Relaxed structures from a DFT study of rutile TiO2 with 1 Al for Ti and 1 Ta for Ti in 8 formula units; lowest arrangement found, (110) film clamped to the lattice of MoO2

They can include metastable forms, forms that only their symmetry keeps from distorting, and reference structures, such as a clean host or a free molecule. Many lattices were held, and may come from another functional. Learned potentials proposed many of the starting structures, and made any amorphous part.

A crystal, started in the rutile structure (1 Al, 16 O, 1 Ta and 6 Ti atoms), loosely relaxed in PBEsol while clamped as a (110) film:
24
Lattice="4.6247 4.6235 0.0017 4.8556 -4.8556 0 -4.7389 0.1173 -5.5474" pbc="T T T"
Ti -0.063 0.081 -5.526
Ti 2.462 2.178 -4.271
Ti 2.212 -2.219 -4.181
O 0.908 -0.909 -4.183
O 3.795 0.833 -4.189
O -0.954 0.955 -4.2
O 0.849 3.777 -4.234
O 1.539 -3.326 -2.768
O 3.325 -1.541 -2.769
Ta 4.814 -0.196 -2.803
Ti -0.093 0.104 -2.785
O 1.395 1.427 -2.813
O 3.199 3.23 -2.811
O 0.913 -0.914 -1.46
O 3.896 -3.897 -1.393
Al 2.512 -2.512 -1.422
O 5.698 -1.074 -1.37
O 3.771 0.853 -1.425
Ti 2.375 2.247 -1.433
O 3.33 -1.523 -0.075
Ti 0.07 -0.078 -0.114
O 6.148 1.295 -0.071
O 6.25 -3.436 -0.002
O 8.057 -1.629 0

A crystal, started in the rutile structure (AlTaTi6O16), loosely relaxed in PBEsol while clamped as a (110) film:
{"group": "Cm", "cell": {"a": 13.046, "b": 6.541, "c": 6.867, "beta": 121.76}, "sites": [["Al", "2a", 0.3758, 0.5, 0.3456], ["O", "2a", 0.1244, 0, 0.9245], ["O", "2a", 0.1251, 0, 0.3194], ["O", "2a", 0.1256, 0.5, 0.435], ["O", "2a", 0.1273, 0.5, 0.8223], ["O", "2a", 0.3723, 0.5, 0.68], ["O", "2a", 0.3765, 0, 0.5739], ["O", "2a", 0.3782, 0.5, 0.0696], ["O", "2a", 0.3789, 0, 0.1792], ["O", "4b", 0.0039, 0.3047, 0.0037], ["O", "4b", 0.2504, 0.1954, 0.7503], ["O", "4b", 0.2551, 0.3069, 0.2502], ["O", "4b", 0.4972, 0.3048, 0.4938], ["Ta", "2a", 0.2508, 0, 0.2461], ["Ti", "2a", 0.0058, 0.5, 0.527], ["Ti", "2a", 0.1188, 0, 0.5947], ["Ti", "2a", 0.1277, 0.5, 0.1674], ["Ti", "2a", 0.253, 0.5, 0.7638], ["Ti", "2a", 0.3744, 0, 0.8916], ["Ti", "2a", 0.4942, 0.5, 0.9724]]}

A crystal, started in the rutile structure (AlTaTi6O16), relaxed in PBEsol while clamped as a (110) film:
{"group": "Cm", "cell": {"a": 13.046, "b": 6.535, "c": 6.867, "beta": 121.76}, "sites": [["Al", "2a", 0.38, 0.5, 0.4102], ["O", "2a", 0.1255, 0, 0.9276], ["O", "2a", 0.1285, 0.5, 0.827], ["O", "2a", 0.1295, 0, 0.3242], ["O", "2a", 0.1306, 0.5, 0.4436], ["O", "2a", 0.3769, 0.5, 0.6863], ["O", "2a", 0.3791, 0, 0.5782], ["O", "2a", 0.3825, 0.5, 0.0767], ["O", "2a", 0.385, 0, 0.1888], ["O", "4b", 0.0008, 0.1952, 0.5068], ["O", "4b", 0.0068, 0.3046, 0.0098], ["O", "4b", 0.2536, 0.1948, 0.7568], ["O", "4b", 0.2583, 0.3067, 0.263], ["Ta", "2a", 0.2544, 0, 0.2351], ["Ti", "2a", 0.0095, 0.5, 0.5207], ["Ti", "2a", 0.1218, 0, 0.5912], ["Ti", "2a", 0.1299, 0.5, 0.1712], ["Ti", "2a", 0.2558, 0.5, 0.7818], ["Ti", "2a", 0.3777, 0, 0.8571], ["Ti", "2a", 0.4967, 0.5, 0.9895]]}

A crystal, started in the rutile structure (AlTaTi6O16), relaxed in r2SCAN+rVV10 while clamped as a (110) film:
{"group": "Cm", "cell": {"a": 13.075, "b": 6.517, "c": 6.874, "beta": 121.72}, "sites": [["Al", "2a", 0.3722, 0.5, 0.3376], ["O", "2a", 0.1182, 0, 0.3158], ["O", "2a", 0.1206, 0.5, 0.4221], ["O", "2a", 0.1215, 0, 0.9274], ["O", "2a", 0.1222, 0.5, 0.8096], ["O", "2a", 0.3692, 0.5, 0.0596], ["O", "2a", 0.3712, 0, 0.1723], ["O", "2a", 0.3744, 0.5, 0.6815], ["O", "2a", 0.3766, 0, 0.5733], ["O", "4b", 0.2454, 0.1949, 0.743], ["O", "4b", 0.2511, 0.3071, 0.2454], ["O", "4b", 0.4922, 0.3055, 0.4861], ["O", "4b", 0.4989, 0.1954, 0.9965], ["Ta", "2a", 0.2469, 0, 0.2672], ["Ti", "2a", 0.0019, 0.5, 0.4903], ["Ti", "2a", 0.1135, 0, 0.6449], ["Ti", "2a", 0.1225, 0.5, 0.0816], ["Ti", "2a", 0.2481, 0.5, 0.7219], ["Ti", "2a", 0.3699, 0, 0.8907], ["Ti", "2a", 0.4891, 0.5, 0.996]]}

A crystal, started in the rutile structure (AlTaTi6O16), relaxed in LDA while clamped as a (110) film:
{"group": "Cm", "cell": {"a": 12.974, "b": 6.478, "c": 6.828, "beta": 121.76}, "sites": [["Al", "2a", 0.3722, 0.5, 0.3423], ["O", "2a", 0.1171, 0, 0.3165], ["O", "2a", 0.1206, 0.5, 0.4208], ["O", "2a", 0.1215, 0, 0.9268], ["O", "2a", 0.1229, 0.5, 0.81], ["O", "2a", 0.3687, 0.5, 0.0593], ["O", "2a", 0.371, 0, 0.1716], ["O", "2a", 0.3747, 0.5, 0.6794], ["O", "2a", 0.3775, 0, 0.5751], ["O", "4b", 0.2455, 0.1952, 0.742], ["O", "4b", 0.2506, 0.3067, 0.246], ["O", "4b", 0.4928, 0.3042, 0.4867], ["O", "4b", 0.499, 0.1959, 0.9961], ["Ta", "2a", 0.2465, 0, 0.2669], ["Ti", "2a", 0.0017, 0.5, 0.4902], ["Ti", "2a", 0.1141, 0, 0.6441], ["Ti", "2a", 0.1222, 0.5, 0.0815], ["Ti", "2a", 0.2478, 0.5, 0.7218], ["Ti", "2a", 0.37, 0, 0.8901], ["Ti", "2a", 0.4888, 0.5, 0.9954]]}
